Relaxed structures from a DFT study of Ti(cyclo[CCHCHCHCH])Cp adsorbed on N/Ti-terminated TiN(100)

They can include metastable forms and reference structures, such as a clean host or a free molecule. Learned potentials proposed many of the starting structures, and made any amorphous part.

A slab (C10H9N60Ti61, net moment 1.1 μB), relaxed in rev-vdW-DF2 with the first 60 atoms held:
140
Lattice="12.3329 0 0 -5.8037 10.882 0 0 0 25" pbc="T T F"
N 0.01 0 6
Ti 7.627 0.363 6
N 2.912 0.726 6
Ti 10.529 1.088 6
N 5.814 1.451 6
Ti 1.098 1.814 6
N 8.716 2.176 6
Ti 4 2.539 6
N -0.715 2.902 6
Ti 6.902 3.265 6
N 2.186 3.627 6
Ti 9.804 3.99 6
N 5.088 4.353 6
Ti 0.373 4.715 6
N 7.99 5.078 6
Ti 3.275 5.441 6
N -1.441 5.804 6
Ti 6.177 6.167 6
N 1.461 6.529 6
Ti -3.255 6.892 6
N 4.363 7.255 6
Ti -0.353 7.617 6
N 7.265 7.98 6
Ti 2.549 8.343 6
N -2.166 8.706 6
Ti 5.451 9.068 6
N 0.736 9.431 6
Ti -3.98 9.794 6
N 3.637 10.156 6
Ti -1.078 10.519 6
Ti 0.01 0 8.115
N 7.627 0.363 8.115
Ti 2.912 0.726 8.115
N 10.529 1.088 8.115
Ti 5.814 1.451 8.115
N 1.098 1.814 8.115
Ti 8.716 2.176 8.115
N 4 2.539 8.115
Ti -0.715 2.902 8.115
N 6.902 3.265 8.115
Ti 2.186 3.627 8.115
N 9.804 3.99 8.115
Ti 5.088 4.353 8.115
N 0.373 4.715 8.115
Ti 7.99 5.078 8.115
N 3.275 5.441 8.115
Ti -1.441 5.804 8.115
N 6.177 6.167 8.115
Ti 1.461 6.529 8.115
N -3.255 6.892 8.115
Ti 4.363 7.255 8.115
N -0.353 7.617 8.115
Ti 7.265 7.98 8.115
N 2.549 8.343 8.115
Ti -2.166 8.706 8.115
N 5.451 9.068 8.115
Ti 0.736 9.431 8.115
N -3.98 9.794 8.115
Ti 3.637 10.156 8.115
N -1.078 10.519 8.115
N 0.008 0.001 10.244
Ti 7.633 0.391 10.223
N 2.913 0.728 10.245
Ti 10.507 1.101 10.222
Ti 1.098 1.811 10.215
N 8.711 2.179 10.239
Ti 4.014 2.549 10.232
N -0.717 2.903 10.246
N 2.186 3.626 10.242
Ti 9.781 3.972 10.223
Ti 0.372 4.717 10.217
Ti 3.285 5.435 10.23
N -1.443 5.799 10.244
Ti 6.174 6.149 10.232
N 1.46 6.53 10.245
Ti -3.253 6.895 10.223
N 4.364 7.256 10.242
Ti -0.357 7.62 10.216
N 7.263 7.978 10.245
Ti 2.547 8.343 10.217
N -2.165 8.705 10.245
Ti 5.453 9.07 10.216
N 0.739 9.435 10.244
Ti -3.973 9.789 10.217
N 3.636 10.157 10.246
Ti -1.08 10.516 10.223
N 5.814 1.452 10.267
N 5.096 4.348 10.252
N 7.989 5.077 10.267
Ti 6.909 3.26 10.361
Ti 0.006 0.003 12.234
Ti 2.896 0.724 12.238
Ti -0.712 2.903 12.241
Ti 2.167 3.617 12.23
Ti -1.422 5.806 12.235
Ti 1.46 6.53 12.236
Ti 4.363 7.276 12.231
Ti 7.259 7.995 12.238
Ti -2.166 8.705 12.239
Ti 0.743 9.414 12.235
Ti 3.638 10.153 12.241
N 10.56 1.07 12.344
Ti 5.78 1.389 12.29
N 9.825 4.005 12.35
Ti 5.043 4.38 12.302
Ti 8.028 5.136 12.29
N 7.624 0.336 12.351
N 1.096 1.81 12.388
Ti 8.761 2.149 12.392
N 3.977 2.531 12.377
N 0.371 4.717 12.387
N 3.259 5.45 12.375
N 6.173 6.191 12.379
N -3.25 6.899 12.402
N -0.35 7.616 12.386
N 2.547 8.343 12.387
N 5.453 9.072 12.388
N -3.98 9.793 12.385
N -1.082 10.512 12.402
N 6.9 3.265 12.491
H 4.238 4.856 14.309
C 8.815 2.122 14.549
Ti 7.013 3.196 14.504
C 4.996 4.397 14.956
H 7.717 0.237 15.1
H 9.948 3.989 15.091
H 4.145 2.353 15.324
C 8.259 1.126 15.425
C 9.425 3.09 15.42
H 6.391 6.109 15.354
C 4.879 3.116 15.575
C 6.065 5.1 15.591
C 5.852 3.045 16.602
C 6.58 4.264 16.611
C 8.67 1.401 16.761
C 9.382 2.602 16.758
H 6.04 2.191 17.245
H 7.417 4.495 17.263
H 8.455 0.786 17.634
H 9.822 3.088 17.629

A slab (C10H9N60Ti61, net moment 1.3 μB), relaxed in rev-vdW-DF2 with the first 60 atoms held:
140
Lattice="12.3329 0 0 -5.8037 10.882 0 0 0 25" pbc="T T F"
N 0.01 0 6
Ti 7.627 0.363 6
N 2.912 0.726 6
Ti 10.529 1.088 6
N 5.814 1.451 6
Ti 1.098 1.814 6
N 8.716 2.176 6
Ti 4 2.539 6
N -0.715 2.902 6
Ti 6.902 3.265 6
N 2.186 3.627 6
Ti 9.804 3.99 6
N 5.088 4.353 6
Ti 0.373 4.715 6
N 7.99 5.078 6
Ti 3.275 5.441 6
N -1.441 5.804 6
Ti 6.177 6.167 6
N 1.461 6.529 6
Ti -3.255 6.892 6
N 4.363 7.255 6
Ti -0.353 7.617 6
N 7.265 7.98 6
Ti 2.549 8.343 6
N -2.166 8.706 6
Ti 5.451 9.068 6
N 0.736 9.431 6
Ti -3.98 9.794 6
N 3.637 10.156 6
Ti -1.078 10.519 6
Ti 0.01 0 8.115
N 7.627 0.363 8.115
Ti 2.912 0.726 8.115
N 10.529 1.088 8.115
Ti 5.814 1.451 8.115
N 1.098 1.814 8.115
Ti 8.716 2.176 8.115
N 4 2.539 8.115
Ti -0.715 2.902 8.115
N 6.902 3.265 8.115
Ti 2.186 3.627 8.115
N 9.804 3.99 8.115
Ti 5.088 4.353 8.115
N 0.373 4.715 8.115
Ti 7.99 5.078 8.115
N 3.275 5.441 8.115
Ti -1.441 5.804 8.115
N 6.177 6.167 8.115
Ti 1.461 6.529 8.115
N -3.255 6.892 8.115
Ti 4.363 7.255 8.115
N -0.353 7.617 8.115
Ti 7.265 7.98 8.115
N 2.549 8.343 8.115
Ti -2.166 8.706 8.115
N 5.451 9.068 8.115
Ti 0.736 9.431 8.115
N -3.98 9.794 8.115
Ti 3.637 10.156 8.115
N -1.078 10.519 8.115
N 0.011 -0.001 10.243
Ti 7.628 0.362 10.226
N 2.914 0.725 10.242
Ti 10.522 1.093 10.216
N 5.812 1.444 10.245
Ti 1.094 1.813 10.216
N 8.715 2.177 10.244
Ti 4.004 2.539 10.216
N -0.715 2.905 10.246
Ti 6.909 3.261 10.215
N 2.185 3.627 10.239
Ti 9.805 3.99 10.226
N 5.089 4.352 10.244
Ti 0.373 4.735 10.233
N 7.995 5.083 10.245
Ti 3.262 5.449 10.227
Ti 6.178 6.162 10.216
N 1.452 6.534 10.239
Ti -3.23 6.911 10.225
N 4.363 7.256 10.239
N 7.266 7.979 10.242
Ti 2.532 8.334 10.233
N -2.16 8.702 10.237
Ti 5.449 9.072 10.216
Ti -3.959 9.781 10.215
N 3.635 10.154 10.246
Ti -1.083 10.488 10.225
N -1.439 5.807 10.279
Ti -0.36 7.622 10.338
N 0.734 9.427 10.28
Ti 0.01 0 12.23
Ti 2.909 0.728 12.231
Ti 5.811 1.462 12.235
Ti 8.715 2.177 12.238
Ti -0.713 2.892 12.238
Ti 2.188 3.607 12.224
Ti 5.094 4.349 12.233
Ti 7.979 5.076 12.235
Ti 4.382 7.263 12.224
Ti 7.261 7.981 12.231
Ti 3.648 10.159 12.239
Ti -1.461 5.769 12.305
Ti 1.474 6.522 12.287
Ti 0.757 9.465 12.305
N -4.007 9.81 12.331
N 7.628 0.365 12.406
N 10.528 1.089 12.388
N 1.097 1.81 12.389
N 4.002 2.538 12.387
N 6.901 3.265 12.388
N 9.803 3.988 12.406
N 0.379 4.691 12.375
N 3.296 5.428 12.352
N 6.178 6.165 12.387
N -3.276 6.882 12.354
N 2.573 8.349 12.376
Ti -2.202 8.726 12.397
N 5.454 9.071 12.389
N -1.079 10.543 12.353
N -0.336 7.607 12.58
H 2.397 5.971 14.101
C -2.265 8.766 14.508
C 1.689 6.387 14.828
Ti -0.38 7.631 14.829
H -3.257 6.816 15.03
H -1.006 10.558 15.017
H 0.373 4.62 15.246
C -2.644 7.661 15.343
H 2.626 8.373 15.289
C -1.463 9.623 15.336
C 0.737 5.601 15.543
C 1.928 7.586 15.566
C -2.09 7.842 16.633
C -1.359 9.056 16.629
C 0.411 6.301 16.721
C 1.146 7.523 16.735
H -0.277 5.964 17.488
H -2.208 7.176 17.486
H 1.113 8.275 17.517
H -0.824 9.477 17.477

A slab (C10H9N60Ti61, net moment 1.3 μB), relaxed in rev-vdW-DF2 with the first 60 atoms held:
140
Lattice="12.3329 0 0 -5.8037 10.882 0 0 0 25" pbc="T T F"
N 0.01 0 6
Ti 7.627 0.363 6
N 2.912 0.726 6
Ti 10.529 1.088 6
N 5.814 1.451 6
Ti 1.098 1.814 6
N 8.716 2.176 6
Ti 4 2.539 6
N -0.715 2.902 6
Ti 6.902 3.265 6
N 2.186 3.627 6
Ti 9.804 3.99 6
N 5.088 4.353 6
Ti 0.373 4.715 6
N 7.99 5.078 6
Ti 3.275 5.441 6
N -1.441 5.804 6
Ti 6.177 6.167 6
N 1.461 6.529 6
Ti -3.255 6.892 6
N 4.363 7.255 6
Ti -0.353 7.617 6
N 7.265 7.98 6
Ti 2.549 8.343 6
N -2.166 8.706 6
Ti 5.451 9.068 6
N 0.736 9.431 6
Ti -3.98 9.794 6
N 3.637 10.156 6
Ti -1.078 10.519 6
Ti 0.01 0 8.115
N 7.627 0.363 8.115
Ti 2.912 0.726 8.115
N 10.529 1.088 8.115
Ti 5.814 1.451 8.115
N 1.098 1.814 8.115
Ti 8.716 2.176 8.115
N 4 2.539 8.115
Ti -0.715 2.902 8.115
N 6.902 3.265 8.115
Ti 2.186 3.627 8.115
N 9.804 3.99 8.115
Ti 5.088 4.353 8.115
N 0.373 4.715 8.115
Ti 7.99 5.078 8.115
N 3.275 5.441 8.115
Ti -1.441 5.804 8.115
N 6.177 6.167 8.115
Ti 1.461 6.529 8.115
N -3.255 6.892 8.115
Ti 4.363 7.255 8.115
N -0.353 7.617 8.115
Ti 7.265 7.98 8.115
N 2.549 8.343 8.115
Ti -2.166 8.706 8.115
N 5.451 9.068 8.115
Ti 0.736 9.431 8.115
N -3.98 9.794 8.115
Ti 3.637 10.156 8.115
N -1.078 10.519 8.115
N 0.008 0 10.242
Ti 7.627 0.364 10.226
N 2.911 0.726 10.243
Ti 10.534 1.119 10.225
N 5.817 1.453 10.246
Ti 1.078 1.826 10.215
Ti 4.002 2.535 10.216
N -0.721 2.906 10.237
Ti 6.919 3.274 10.233
N 2.185 3.629 10.242
N 5.089 4.351 10.239
Ti 0.348 4.696 10.225
N 7.999 5.073 10.239
Ti 3.273 5.445 10.215
Ti 6.19 6.159 10.227
N 1.456 6.524 10.245
Ti -3.255 6.873 10.233
N 4.362 7.255 10.244
Ti -0.353 7.617 10.226
N 7.266 7.981 10.239
Ti 2.543 8.347 10.215
N -2.167 8.702 10.246
Ti 5.447 9.068 10.215
N 0.736 9.431 10.244
Ti -3.976 9.794 10.216
N 3.64 10.163 10.245
Ti -1.07 10.515 10.216
N 8.718 2.18 10.28
Ti 9.812 3.986 10.338
N -1.443 5.8 10.279
Ti 2.912 0.726 12.23
Ti 5.804 1.449 12.239
Ti 2.19 3.626 12.231
Ti 5.07 4.344 12.224
Ti 1.472 6.532 12.235
Ti 4.357 7.258 12.233
Ti 7.263 8.001 12.224
Ti -2.169 8.716 12.238
Ti 0.736 9.431 12.238
Ti 3.64 10.146 12.235
Ti -5.791 10.879 12.231
N 1.126 1.798 12.331
Ti 8.695 2.142 12.305
Ti 7.978 5.086 12.287
Ti -1.42 5.838 12.304
N 7.626 0.361 12.406
N 10.53 1.065 12.352
N 3.998 2.537 12.389
Ti -0.679 2.881 12.396
N 6.878 3.259 12.376
N 0.394 4.726 12.355
N 3.274 5.442 12.387
N 6.156 6.179 12.352
N -3.26 6.916 12.374
N -0.351 7.62 12.406
N 2.55 8.342 12.388
N 5.449 9.069 12.387
N -3.979 9.797 12.389
N -1.077 10.519 12.388
N 9.787 4 12.58
H 7.059 5.641 14.101
C -0.62 2.833 14.507
Ti 9.833 3.977 14.828
C 7.768 5.226 14.828
H 10.444 1.046 15.011
H 0.381 4.776 15.036
H -3.243 6.991 15.236
C 10.905 1.978 15.332
H 6.828 3.246 15.299
C -0.236 3.934 15.346
C 8.725 6.013 15.538
C 7.528 4.032 15.572
C 10.803 2.542 16.627
C -0.792 3.752 16.635
C 8.313 4.097 16.739
C 9.052 5.316 16.717
H 10.265 2.122 17.473
H 8.347 3.348 17.524
H -0.671 4.415 17.49
H -2.589 5.654 17.481

A slab (C10H9N60Ti61, net moment 0.8 μB), relaxed in rev-vdW-DF2 with the first 60 atoms held:
140
Lattice="12.3329 0 0 -5.8037 10.882 0 0 0 25" pbc="T T F"
N 0.01 0 6
Ti 7.627 0.363 6
N 2.912 0.726 6
Ti 10.529 1.088 6
N 5.814 1.451 6
Ti 1.098 1.814 6
N 8.716 2.176 6
Ti 4 2.539 6
N -0.715 2.902 6
Ti 6.902 3.265 6
N 2.186 3.627 6
Ti 9.804 3.99 6
N 5.088 4.353 6
Ti 0.373 4.715 6
N 7.99 5.078 6
Ti 3.275 5.441 6
N -1.441 5.804 6
Ti 6.177 6.167 6
N 1.461 6.529 6
Ti -3.255 6.892 6
N 4.363 7.255 6
Ti -0.353 7.617 6
N 7.265 7.98 6
Ti 2.549 8.343 6
N -2.166 8.706 6
Ti 5.451 9.068 6
N 0.736 9.431 6
Ti -3.98 9.794 6
N 3.637 10.156 6
Ti -1.078 10.519 6
Ti 0.01 0 8.115
N 7.627 0.363 8.115
Ti 2.912 0.726 8.115
N 10.529 1.088 8.115
Ti 5.814 1.451 8.115
N 1.098 1.814 8.115
Ti 8.716 2.176 8.115
N 4 2.539 8.115
Ti -0.715 2.902 8.115
N 6.902 3.265 8.115
Ti 2.186 3.627 8.115
N 9.804 3.99 8.115
Ti 5.088 4.353 8.115
N 0.373 4.715 8.115
Ti 7.99 5.078 8.115
N 3.275 5.441 8.115
Ti -1.441 5.804 8.115
N 6.177 6.167 8.115
Ti 1.461 6.529 8.115
N -3.255 6.892 8.115
Ti 4.363 7.255 8.115
N -0.353 7.617 8.115
Ti 7.265 7.98 8.115
N 2.549 8.343 8.115
Ti -2.166 8.706 8.115
N 5.451 9.068 8.115
Ti 0.736 9.431 8.115
N -3.98 9.794 8.115
Ti 3.637 10.156 8.115
N -1.078 10.519 8.115
Ti 7.622 0.362 10.22
Ti 10.546 1.093 10.23
N 5.814 1.449 10.245
N 8.713 2.175 10.241
Ti 3.99 2.541 10.193
Ti 6.889 3.262 10.227
Ti 9.809 3.986 10.228
N 5.087 4.354 10.247
Ti 0.378 4.698 10.239
N 7.986 5.076 10.246
Ti 3.273 5.428 10.235
N -1.44 5.805 10.244
Ti 6.168 6.164 10.225
Ti -3.259 6.893 10.214
N 4.361 7.251 10.247
Ti -0.353 7.62 10.214
N 7.264 7.98 10.244
Ti 2.553 8.34 10.217
N -2.168 8.71 10.246
Ti 5.453 9.069 10.221
N 0.735 9.431 10.244
Ti -3.983 9.807 10.23
N 3.638 10.157 10.244
Ti -1.084 10.532 10.229
N 0.016 0.003 10.269
N 2.909 0.73 10.254
N -0.711 2.901 10.257
N 2.181 3.622 10.271
N 1.46 6.526 10.25
Ti 1.099 1.82 10.355
Ti 8.693 2.163 12.228
N 4.033 2.535 12.208
Ti 7.982 5.076 12.237
Ti -1.443 5.825 12.232
Ti 1.452 6.537 12.242
Ti 4.363 7.251 12.238
Ti 7.27 7.962 12.241
Ti -2.174 8.703 12.236
Ti 0.732 9.435 12.235
Ti 3.622 10.155 12.233
Ti 2.971 0.725 12.316
Ti 5.818 1.461 12.275
Ti -0.769 2.941 12.3
Ti 5.096 4.339 12.272
Ti 6.523 10.817 12.291
N 7.627 0.358 12.398
N 10.504 1.082 12.366
N 1.085 1.808 12.444
N 6.91 3.267 12.376
Ti 2.235 3.67 12.362
N 9.786 4 12.382
N 0.366 4.746 12.39
N 3.273 5.463 12.379
N 6.175 6.165 12.397
N -3.258 6.891 12.389
N -0.354 7.62 12.39
N 2.547 8.344 12.387
N 5.447 9.063 12.405
N -3.973 9.773 12.389
N -1.069 10.499 12.364
Ti 1.111 1.94 14.458
H 10.548 3.144 14.457
C 2.909 2.864 14.64
C 3.343 1.46 14.719
C 4.077 3.63 14.874
H 4.106 4.721 14.918
H 2.694 0.585 14.966
C 4.744 1.435 14.993
H 10.781 0.507 15.07
C -1.012 2.687 15.082
C 5.187 2.767 15.083
H 5.328 0.544 15.23
H 6.207 3.078 15.309
C 11.396 1.311 15.465
H 0.138 4.477 15.796
C -0.06 3.409 15.863
C 0.068 1.192 16.459
C 0.594 2.49 16.716
H 0.374 0.269 16.948
H 1.41 2.725 17.395
